Relaxed surfaces of Zr7HfSi10Se2 (Amm2)

Miller indices refer to the conventional cell with roughly a = 3.7 Å, b = 3.7 Å, c = 51.5 Å. A slab's termination, or an adsorbate's site, needn't be the most stable one. Unless it was free, the lattice is the bulk crystal's, which may come from another functional.

A (001) slab (1 Hf, 2 Se, 10 Si and 7 Zr atoms), relaxed in r2SCAN with the first 12 atoms held:
20
Lattice="3.6872 0 0 0 3.7025 0 0 0 38.7153" pbc="T T F"
Zr 1.844 0 12.78
Si 0 1.851 13.615
Si 1.844 1.851 15.15
Zr 0 0 15.822
Zr 1.844 1.851 17.922
Si 0 0 18.6
Si 1.844 0 20.161
Zr 0 1.851 20.837
Hf 1.844 0 22.913
Si 0 1.851 23.571
Si 1.844 1.851 25.104
Zr 0 0 25.936
Se 1.844 0 7.409
Zr 0 1.851 8.498
Si 0 0 10.632
Si 1.844 1.851 10.628
Si 1.844 0 28.084
Si 0 1.851 28.089
Zr 1.844 1.851 30.217
Se 0 0 31.307

A (117) slab (5 Hf, 10 Se, 50 Si and 35 Zr atoms), relaxed in r2SCAN with the first 32 atoms held:
100
Lattice="5.2253 0 0 1.2683 27.365 0 0 0 26.4327" pbc="T T F"
Se 3.99 7.451 11.1
Si 2.667 19.223 11.115
Zr 5.269 27.01 11.104
Hf 3.968 23.724 11.325
Zr 1.377 8.386 11.431
Si 1.355 24.345 11.545
Si 2.678 15.098 12.425
Zr 1.388 3.686 12.537
Zr 5.29 15.731 12.65
Se 4 4.621 12.868
Zr 3.99 12.428 12.864
Si 1.366 20.258 12.868
Si 0.087 1.231 13.053
Si 2.7 1.224 13.05
Si 1.377 13.214 13.143
Zr 3.979 20.895 13.094
Si 5.28 25.353 13.289
Si 2.689 9.975 13.381
Si 5.301 9.969 13.379
Zr 2.678 17.711 13.351
Se 1.388 6.578 13.562
Si 5.29 18.35 13.578
Zr 2.667 26.137 13.567
Hf 1.366 22.851 13.788
Zr 4 7.513 13.894
Si 3.979 23.471 14.008
Si 5.301 14.224 14.887
Zr 4.011 2.813 15
Zr 2.689 14.858 15.112
Se 1.399 3.748 15.331
Zr 1.388 11.555 15.327
Si 3.99 19.385 15.331
Si 2.687 16.888 7.357
Se 3.988 6.27 7.769
Zr 5.248 17.472 7.773
Si 1.381 22.086 7.783
Zr 1.377 5.407 7.97
Si 1.324 15.036 8.025
Zr 3.939 14.227 8.097
Zr 3.947 22.63 8.187
Si 5.276 27.08 8.226
Si 2.711 2.959 8.28
Si 5.281 2.958 8.258
Si 5.256 20.159 8.324
Zr 2.642 19.497 8.433
Se 1.37 8.304 8.546
Si 2.678 11.666 8.544
Si 5.236 11.679 8.502
Zr 1.396 0.492 8.702
Si 3.915 25.252 8.816
Hf 1.302 24.607 8.924
Zr 3.981 9.176 9.04
Si 5.29 15.956 9.956
Zr 3.996 4.581 10.151
Zr 2.665 16.624 10.156
Zr 1.351 13.347 10.391
Si 3.991 21.105 10.361
Se 1.383 5.556 10.537
Si 0.099 2.095 10.595
Si 2.673 2.1 10.599
Zr 1.364 21.769 10.583
Si 3.972 14.079 10.7
Zr 5.275 18.612 10.839
Si 2.682 26.168 10.79
Si 2.683 10.847 10.895
Si 5.271 10.851 10.897
Si 0.117 0.349 15.535
Si 2.704 0.355 15.535
Zr 1.38 19.996 15.596
Si 3.975 12.402 15.655
Si 2.686 24.499 15.725
Si 2.716 9.098 15.83
Si 5.292 9.101 15.834
Se 4.006 5.641 15.893
Zr 5.29 16.834 15.865
Zr 5.305 25.223 16.032
Si 2.663 17.502 16.086
Zr 1.394 6.614 16.279
Hf 3.985 21.964 16.272
Si 1.359 22.633 16.447
Zr 1.407 2.023 17.391
Zr 5.352 13.962 17.547
Si 2.742 13.309 17.649
Zr 4 10.695 17.732
Se 4.017 2.894 17.885
Si 1.418 26.886 17.932
Si 3.977 26.898 17.884
Zr 4.018 19.112 18.013
Si 2.679 8.235 18.148
Si 1.406 18.453 18.123
Si 5.333 8.234 18.169
Si 1.391 11.459 18.202
Zr 2.707 15.971 18.257
Zr 2.715 24.331 18.323
Si 5.329 23.539 18.401
Zr 4.012 5.786 18.461
Hf 1.412 21.129 18.582
Se 1.401 4.924 18.663
Si 5.274 16.534 18.664
Si 3.968 21.685 19.061

A (115) slab (5 Hf, 10 Se, 50 Si and 35 Zr atoms), relaxed in r2SCAN with the first 36 atoms held:
100
Lattice="5.2253 0 0 -1.3335 26.6062 0 0 0 27.8146" pbc="T T F"
Si 0.043 5.884 11.977
Si 2.656 5.876 11.975
Se 1.344 11.255 11.99
Zr 3.957 12.217 12.233
Si 3.968 2.676 12.512
Si 0.033 18.992 12.601
Si 3.946 24.171 12.565
Zr 1.355 3.483 12.717
Zr 1.333 24.826 12.731
Zr 2.645 19.643 12.766
Hf 0.054 0.232 13.241
Zr 1.344 16.374 13.286
Zr 0.033 21.68 13.282
Si 2.667 0.87 13.402
Si 2.645 22.336 13.448
Si 3.957 17.183 13.491
Zr 3.968 7.639 13.769
Se 1.355 8.601 14.013
Si 0.043 13.98 14.027
Si 2.656 13.973 14.026
Si 0.054 5.235 14.508
Si 2.667 5.242 14.51
Se 3.968 10.614 14.522
Zr 1.355 11.575 14.766
Si 1.366 2.035 15.045
Si 2.656 18.35 15.134
Si 1.344 23.529 15.098
Zr 3.979 2.841 15.249
Zr 0.043 19.002 15.299
Zr 3.957 24.184 15.264
Zr 3.968 15.733 15.819
Zr 2.656 21.038 15.815
Hf 1.344 26.196 15.773
Si 0.065 0.228 15.935
Si 1.355 16.541 16.024
Si 0.043 21.695 15.981
Si -1.246 25.523 7.335
Si 0.042 20.309 7.387
Zr 1.316 26.145 7.706
Zr 2.606 20.933 7.754
Si 2.609 23.664 8.048
Si 2.673 2.192 8.209
Si 3.903 18.527 8.223
Zr -0.004 23.013 8.202
Hf 0.019 1.448 8.306
Zr 1.293 17.726 8.373
Se 1.33 9.75 8.777
Si 2.588 15.223 9.011
Zr 3.941 8.909 9.06
Si 0.031 15.214 9.053
Se 3.943 11.859 9.369
Si 0.055 6.502 9.589
Si 2.603 6.506 9.555
Si 1.31 3.402 9.757
Zr 1.331 12.781 9.778
Si 1.348 24.785 9.99
Si 2.644 19.62 10.063
Zr 3.933 4.075 10.181
Zr 0.019 20.303 10.199
Zr 3.943 25.469 10.166
Hf 2.677 0.866 10.688
Zr 3.93 17.061 10.736
Zr 2.625 22.344 10.696
Si 0.09 1.539 10.904
Si 0.015 22.984 10.887
Si 1.327 17.82 10.977
Zr 1.344 8.302 11.311
Si 0.036 14.618 11.471
Si 2.626 14.621 11.47
Se 3.957 9.305 11.6
Zr 1.36 7.03 16.319
Se 3.972 7.986 16.54
Si 0.073 13.333 16.547
Si 2.649 13.336 16.552
Se 1.36 9.909 16.934
Si 0.049 4.626 17.038
Si 2.688 4.615 17.035
Zr 3.974 10.909 17.225
Si 3.956 1.329 17.531
Zr 1.373 2.163 17.753
Zr 2.712 18.32 17.791
Zr 1.386 23.45 17.78
Si 0.106 17.671 17.931
Si 3.999 22.847 17.93
Zr 1.361 15.098 18.292
Zr 0.075 20.389 18.298
Hf -1.23 25.59 18.262
Si 2.645 20.98 18.643
Zr 3.983 6.452 18.745
Si 3.977 15.899 18.689
Si 1.39 26.056 18.69
Si 0.033 12.695 18.937
Si 2.692 12.693 18.959
Se 1.367 7.356 19.172
Si 0.046 4.027 19.44
Si 2.712 4.023 19.467
Zr 1.368 10.291 19.476
Se 3.981 9.449 19.757
Zr 3.972 1.607 20.095
Si 1.339 0.66 20.15

A (115) slab (5 Hf, 10 Se, 50 Si and 35 Zr atoms), relaxed in r2SCAN with the first 38 atoms held:
100
Lattice="5.2253 0 0 -1.3335 26.6062 0 0 0 27.3843" pbc="T T F"
Se 3.935 10.525 11.533
Si 0.011 15.897 11.546
Si 2.624 15.904 11.548
Si 0.022 7.166 12.03
Si 2.634 7.159 12.028
Se 1.323 12.538 12.043
Zr 3.935 13.499 12.286
Si 3.946 3.959 12.565
Si 3.924 25.453 12.618
Si 0.011 20.274 12.654
Zr 1.333 4.765 12.77
Zr 2.624 20.926 12.819
Zr 1.312 26.109 12.784
Hf 0.033 1.514 13.294
Zr 1.323 17.657 13.339
Zr 0.011 22.962 13.335
Si 2.645 2.153 13.455
Si 3.935 18.466 13.544
Si 2.624 23.619 13.501
Zr 3.946 8.922 13.822
Se 1.333 9.884 14.066
Si 0.022 15.263 14.08
Si 2.634 15.256 14.079
Si 0.033 6.518 14.561
Si 2.645 6.525 14.563
Se 3.946 11.897 14.576
Zr 1.333 12.858 14.819
Si 1.344 3.318 15.098
Si 2.634 19.633 15.187
Si 1.323 24.812 15.151
Zr 3.957 4.124 15.302
Zr 3.935 25.467 15.317
Zr 0.022 20.285 15.352
Hf 2.656 0.873 15.827
Zr 3.946 17.016 15.872
Zr 2.634 22.321 15.868
Si 0.043 1.511 15.988
Si 0.022 22.978 16.034
Si 0.053 0.177 7.378
Si 3.973 5.208 7.398
Si 0.018 21.578 7.437
Zr 2.62 0.774 7.728
Zr 2.58 22.197 7.803
Zr 1.338 5.972 7.883
Si 2.59 3.438 8.11
Si 2.588 24.925 8.09
Hf -0.017 2.794 8.295
Si 3.882 19.798 8.28
Zr -0.026 24.274 8.253
Zr 1.271 19.002 8.427
Se 1.322 11.068 8.779
Zr 3.935 10.214 9.02
Si 0.018 16.496 9.121
Si 2.569 16.507 9.074
Se 3.932 13.163 9.403
Si 0.036 7.81 9.526
Si 2.609 7.812 9.526
Zr 1.319 14.075 9.833
Si 1.35 4.516 10.032
Si 1.323 26.056 10.033
Si 2.623 20.896 10.118
Zr 0.028 0.134 10.194
Zr 3.936 5.36 10.246
Zr -0.002 21.58 10.25
Hf 2.64 2.145 10.726
Zr 2.604 23.623 10.746
Zr 3.91 18.342 10.797
Si 0.017 2.771 10.939
Si -0.006 24.261 10.942
Si 1.306 19.097 11.032
Zr 1.323 9.58 11.331
Si 1.309 17.889 16.118
Zr 1.343 8.32 16.369
Se 3.955 9.268 16.599
Si 0.051 14.617 16.602
Si 2.625 14.621 16.607
Si 2.668 5.901 17.037
Se 1.341 11.191 16.983
Si 0.042 5.905 17.054
Zr 3.954 12.191 17.279
Zr 1.402 3.428 17.79
Zr 1.371 24.777 17.829
Si 4.028 2.658 17.904
Zr 2.69 19.618 17.854
Si 0.079 18.977 18.019
Si 3.984 24.139 17.977
Hf 0.09 0.233 18.233
Zr 1.335 16.385 18.346
Zr 0.054 21.689 18.358
Si 2.664 0.826 18.634
Si 3.951 17.191 18.744
Si 2.621 22.282 18.698
Zr 3.971 7.702 18.798
Si 0.013 13.976 18.991
Si 2.668 13.975 19.012
Se 1.353 8.634 19.221
Si 0.073 5.268 19.382
Si 2.699 5.283 19.374
Zr 1.348 11.567 19.527
Se 3.963 10.724 19.804

A (113) slab (4 Hf, 8 Se, 40 Si and 28 Zr atoms), relaxed in r2SCAN with the first 33 atoms held:
80
Lattice="5.2253 0 0 1.29 26.0881 0 0 0 25.0475" pbc="T T F"
Si 3.946 4.692 10.643
Zr 1.333 5.514 10.768
Si 2.634 16.082 11.052
Si 5.247 16.089 11.053
Si 1.323 25.697 11.192
Zr 2.645 0.277 11.293
Zr 3.946 9.753 11.412
Hf 5.258 2.329 11.605
Se 1.333 10.734 11.561
Si 2.645 2.98 11.704
Si 2.634 20.546 11.73
Zr 5.247 21.211 11.831
Se 3.946 12.787 11.873
Zr 1.333 13.768 12.022
Zr 2.634 23.288 12.147
Si 5.247 23.957 12.249
Si 2.645 7.44 12.382
Si 5.258 7.432 12.38
Zr 3.946 18.008 12.666
Si 1.333 18.832 12.791
Si 1.344 4.299 13.226
Zr 3.957 5.122 13.351
Si 2.645 15.696 13.636
Si 5.258 15.69 13.635
Si 3.946 25.305 13.775
Zr 1.333 25.973 13.876
Zr 1.344 9.361 13.995
Se 3.957 10.342 14.144
Hf 2.656 1.937 14.188
Si 5.269 2.588 14.287
Si 5.258 20.154 14.313
Zr 2.645 20.818 14.414
Se 1.344 12.395 14.456
Si 1.345 19.695 7.554
Zr 3.944 18.763 7.711
Si 1.363 5.047 7.941
Zr 3.952 5.864 8.333
Si 2.658 0.069 8.468
Si 2.635 16.422 8.628
Si 5.215 16.431 8.585
Se 3.94 11.001 8.746
Zr 5.228 0.681 8.759
Si 5.202 3.386 8.88
Si 5.198 21.054 8.892
Hf 2.6 2.76 9.083
Zr 1.326 10.189 9.085
Se 1.327 13.15 9.178
Zr 2.595 21.578 9.249
Si 2.595 24.369 9.374
Zr 3.937 14.078 9.53
Zr 5.206 23.776 9.565
Si 2.658 7.839 9.833
Si 5.227 7.84 9.82
Zr 1.319 18.45 10.103
Si 3.962 19.295 10.237
Zr 3.96 13.36 14.571
Zr 5.255 22.913 14.765
Si 2.67 7.046 14.895
Si 5.269 7.047 14.918
Si 2.624 23.601 14.86
Zr 1.377 17.687 15.268
Si 4.004 18.407 15.6
Zr 1.395 4.658 15.903
Si 4.02 3.911 16.084
Si 2.692 15.332 16.107
Si 5.256 15.34 16.061
Zr 3.982 9.013 16.488
Zr 3.988 25.53 16.459
Hf 0.079 1.534 16.651
Si 1.373 24.907 16.67
Se 1.367 9.988 16.823
Zr 1.364 13.007 16.914
Zr 5.29 20.472 16.936
Si 2.655 2.158 16.993
Si 2.64 19.737 17.035
Si 2.721 6.642 17.275
Si 5.319 6.669 17.299
Se 3.976 12.213 17.263
Zr 2.66 22.471 17.263
Si 5.223 23.137 17.585

A (113) slab (4 Hf, 8 Se, 40 Si and 28 Zr atoms), relaxed in r2SCAN with the first 36 atoms held:
80
Lattice="5.2253 0 0 1.29 26.0881 0 0 0 24.8975" pbc="T T F"
Si 2.624 16.481 10.493
Si 5.236 16.475 10.492
Si 2.634 0.002 10.632
Zr 5.247 0.67 10.734
Zr 1.323 10.146 10.852
Hf 2.634 2.722 11.045
Se 3.935 11.126 11.001
Si 5.247 3.373 11.144
Si 5.236 20.939 11.171
Se 1.323 13.18 11.313
Zr 2.624 21.603 11.272
Zr 3.935 14.16 11.462
Zr 5.236 23.68 11.587
Si 2.624 24.35 11.689
Si 2.634 7.825 11.821
Si 5.247 7.832 11.822
Zr 1.323 18.4 12.106
Si 3.935 19.225 12.232
Si 3.946 4.692 12.666
Zr 1.333 5.514 12.791
Si 2.634 16.082 13.075
Si 5.247 16.089 13.076
Si 1.323 25.697 13.215
Zr 2.645 0.277 13.317
Zr 3.946 9.753 13.435
Hf 5.258 2.329 13.628
Se 1.333 10.734 13.584
Si 2.645 2.98 13.727
Si 2.634 20.546 13.754
Se 3.946 12.787 13.896
Zr 5.247 21.211 13.855
Zr 1.333 13.768 14.045
Zr 2.634 23.288 14.17
Si 5.247 23.957 14.272
Si 2.645 7.44 14.405
Si 5.258 7.432 14.404
Si 3.971 5.423 7.391
Zr 1.337 6.233 7.793
Si 0.039 0.442 7.907
Si 2.572 16.873 8.125
Si 5.202 16.867 8.122
Zr 2.607 1.056 8.189
Se 1.313 11.379 8.188
Si 2.588 3.754 8.315
Hf 5.209 3.133 8.525
Zr 3.925 10.567 8.528
Si 2.619 21.373 8.461
Se 3.922 13.54 8.617
Zr 5.197 22.012 8.755
Si 5.198 24.757 8.825
Zr 1.306 14.501 8.953
Zr 2.582 24.129 9.018
Si 2.611 8.213 9.269
Si 5.254 8.208 9.293
Si 1.257 19.629 9.378
Zr 3.883 18.866 9.537
Si 1.348 5.027 10.099
Zr 3.933 5.854 10.219
Zr 3.95 18.058 14.681
Si 1.311 18.892 14.811
Zr 3.998 5.045 15.358
Si 1.397 4.29 15.52
Si 2.631 15.702 15.602
Si 5.271 15.698 15.625
Zr 1.352 9.41 15.943
Zr 1.368 25.917 15.889
Hf 2.686 1.917 16.088
Si 3.98 25.291 16.085
Se 3.961 10.372 16.279
Si 5.259 2.542 16.435
Zr 3.957 13.345 16.37
Zr 2.671 20.792 16.411
Si 5.294 20.157 16.613
Se 1.344 12.534 16.709
Zr 5.274 22.893 16.711
Si 5.318 7.03 16.771
Si 2.686 7.052 16.777
Si 2.616 23.524 16.995
Zr 1.324 17.663 17.111
Si 3.922 18.462 17.51

A (111) slab (4 Hf, 8 Se, 40 Si and 28 Zr atoms), relaxed in r2SCAN with the first 30 atoms held:
80
Lattice="5.2253 0 0 -1.3118 25.8251 0 0 0 25.2203" pbc="T T F"
Si 2.634 0.53 10.905
Zr 0.022 1.205 10.939
Hf 2.634 3.278 11.044
Si 0.022 3.936 11.077
Si 0.022 8.441 11.306
Si 2.634 8.433 11.305
Si 0.022 16.781 11.728
Si 2.634 16.775 11.728
Si 2.634 21.284 11.956
Zr 0.022 21.956 11.99
Zr 2.634 24.053 12.096
Si 0.022 24.73 12.131
Si 3.946 5.4 12.46
Zr 1.333 6.231 12.502
Zr 3.946 10.514 12.719
Se 1.333 11.504 12.769
Se 3.946 13.578 12.874
Zr 1.333 14.568 12.924
Zr 3.946 18.852 13.141
Si 1.333 19.685 13.183
Si 0.033 0.398 13.514
Zr 2.645 1.073 13.548
Hf 0.033 3.146 13.653
Si 2.645 3.804 13.687
Si 0.033 8.301 13.914
Si 2.645 8.308 13.915
Si 0.033 16.643 14.337
Si 2.645 16.649 14.337
Si 0.033 21.152 14.565
Zr 2.645 21.823 14.599
Se 1.306 11.616 7.426
Se 3.921 13.949 7.534
Zr 3.916 10.823 7.865
Si 1.345 20.009 7.867
Zr 1.309 14.703 8.026
Si 0.042 0.697 8.142
Zr 3.942 19.122 8.103
Si 2.633 4.077 8.331
Zr 2.606 1.373 8.383
Hf -0.021 3.368 8.557
Si 2.585 8.571 8.808
Si 0.021 8.57 8.854
Si -0.025 21.498 9.075
Si -0.001 16.878 9.156
Si 2.633 16.878 9.178
Si 2.592 24.85 9.233
Zr 2.596 22.058 9.389
Zr -0.021 24.273 9.478
Si 1.274 5.554 9.624
Zr 3.899 6.3 9.883
Zr 1.319 10.662 10.173
Se 3.933 11.711 10.255
Se 1.321 13.651 10.342
Zr 3.934 14.674 10.367
Zr 1.316 19.027 10.545
Si 3.96 19.89 10.587
Zr 0.035 23.941 14.733
Si 2.628 24.629 14.761
Si 1.316 5.206 15.035
Zr 3.959 6.04 15.093
Zr 1.341 10.456 15.226
Se 3.953 11.396 15.486
Zr 3.958 14.404 15.453
Se 1.343 13.423 15.598
Zr 1.383 18.803 15.745
Si 4.014 19.48 16.057
Zr 0.075 0.847 16.175
Hf 2.686 3.042 16.221
Si 2.689 0.287 16.44
Si 0.063 8.196 16.409
Si 2.642 8.2 16.362
Si 0.083 3.582 16.533
Si 0.063 16.574 16.737
Si 2.69 16.58 16.738
Zr 0.07 21.707 17.145
Si 2.649 20.997 17.313
Zr 2.67 23.74 17.265
Zr 1.332 5.954 17.502
Si 0.009 24.426 17.518
Si 3.923 5.034 17.748

A (104) slab (3 Hf, 6 Se, 30 Si and 21 Zr atoms), relaxed in r2SCAN with the first 26 atoms held:
60
Lattice="3.7025 0 0 1.8513 26.8255 0 0 0 27.0212" pbc="T T F"
Se 3.703 9.842 11.137
Si 3.703 4.326 11.477
Zr 3.703 18.35 11.652
Hf 3.703 25.675 11.829
Si 1.851 12.856 11.998
Se 1.851 7.339 12.338
Si 3.703 0.956 12.431
Si 3.703 21.021 12.416
Zr 3.703 14.919 12.588
Zr 1.851 23.172 13.031
Si 1.851 3.812 13.247
Zr 1.851 10.289 13.182
Si 1.851 17.197 13.24
Zr 3.703 5.878 13.838
Si 3.703 12.356 13.773
Si 1.851 25.801 13.782
Zr 1.851 19.863 14.002
Zr 1.851 1.249 14.432
Si 1.851 15.214 14.59
Si 3.703 22.016 14.617
Se 3.703 8.829 14.682
Si 3.703 3.312 15.022
Zr 3.703 17.337 15.197
Hf 3.703 24.661 15.374
Si 1.851 11.842 15.544
Se 1.851 6.325 15.884
Si 1.851 17.509 7.486
Zr 3.703 19.344 8.201
Si 1.851 13.671 8.541
Se 1.851 8.41 8.744
Si 3.703 22.236 8.772
Zr 3.703 15.948 8.998
Zr 1.851 24.189 9.533
Si 1.851 18.212 9.714
Zr 1.851 11.208 9.751
Si 1.851 4.77 9.881
Si 3.703 13.337 10.14
Si 3.703 0.129 10.195
Zr 3.703 7.03 10.27
Zr 1.851 20.933 10.401
Zr 1.851 2.244 10.93
Si 1.851 16.19 11.013
Si 3.703 23.042 11.041
Si 3.703 19.995 15.996
Si 1.851 26.822 16.002
Zr 3.703 13.923 16.097
Zr 1.851 22.104 16.621
Zr 1.851 9.135 16.751
Si 1.851 16.029 16.84
Si 1.851 2.83 16.88
Si 3.703 11.392 17.139
Zr 3.703 4.959 17.269
Si 1.851 24.808 17.279
Zr 1.851 18.845 17.505
Zr 1.851 0.219 18.023
Se 3.703 7.753 18.277
Si 3.703 20.808 18.265
Si 3.703 2.495 18.48
Hf 3.703 23.671 18.743
Si 1.851 25.456 19.522

A (015) slab (3 Hf, 6 Se, 30 Si and 21 Zr atoms), relaxed in r2SCAN with the first 25 atoms held:
60
Lattice="3.6872 0 0 0 27.4027 0 0 0 26.8475" pbc="T T F"
Si 1.844 22.333 11.639
Se 1.844 16.796 11.659
Si 0 5.098 11.923
Si 0 27.196 11.86
Si 0 10.416 11.982
Si 1.844 25.754 12.378
Si 1.844 3.628 12.451
Si 1.844 8.971 12.5
Si 0 13.84 12.72
Se 0 19.376 12.7
Hf 1.844 1.039 13.38
Zr 1.844 6.361 13.437
Zr 1.844 11.826 13.442
Si 0 22.951 13.384
Zr 0 16.488 13.736
Zr 1.844 20.935 14.107
Zr 0 3.618 14.421
Zr 0 25.596 14.401
Zr 0 8.963 14.47
Si 1.844 14.471 14.46
Se 1.844 18.047 15.144
Si 1.844 23.584 15.123
Si 0 1.044 15.345
Si 0 6.349 15.408
Si 0 11.666 15.467
Zr 0 6.337 7.695
Si 0 3.687 8.218
Si 0 9.056 8.276
Si 1.844 2.283 8.748
Si 1.844 7.728 8.972
Se 0 18.073 9.175
Si 0 12.793 9.334
Zr 1.844 5.053 9.906
Zr 1.844 10.586 9.958
Hf 1.844 27.283 9.98
Si 0 21.79 10.055
Zr 0 15.337 10.369
Zr 1.844 19.546 10.602
Zr 0 2.354 10.908
Si 1.844 13.252 10.902
Zr 0 7.716 10.964
Zr 0 24.348 10.983
Si 1.844 26.99 15.903
Si 1.844 4.881 15.96
Se 0 20.582 16.116
Si 1.844 10.303 16.198
Si 0 15.189 16.253
Zr 1.844 13.179 16.801
Hf 1.844 2.291 16.864
Zr 1.844 7.549 16.902
Si 0 24.156 16.94
Zr 0 17.908 17.24
Zr 1.844 22.057 17.448
Si 1.844 15.67 17.843
Zr 0 4.9 17.855
Zr 0 26.837 17.894
Si 1.844 24.613 18.504
Se 1.844 19.403 18.661
Si 0 2.358 18.962
Si 1.844 0.989 19.437
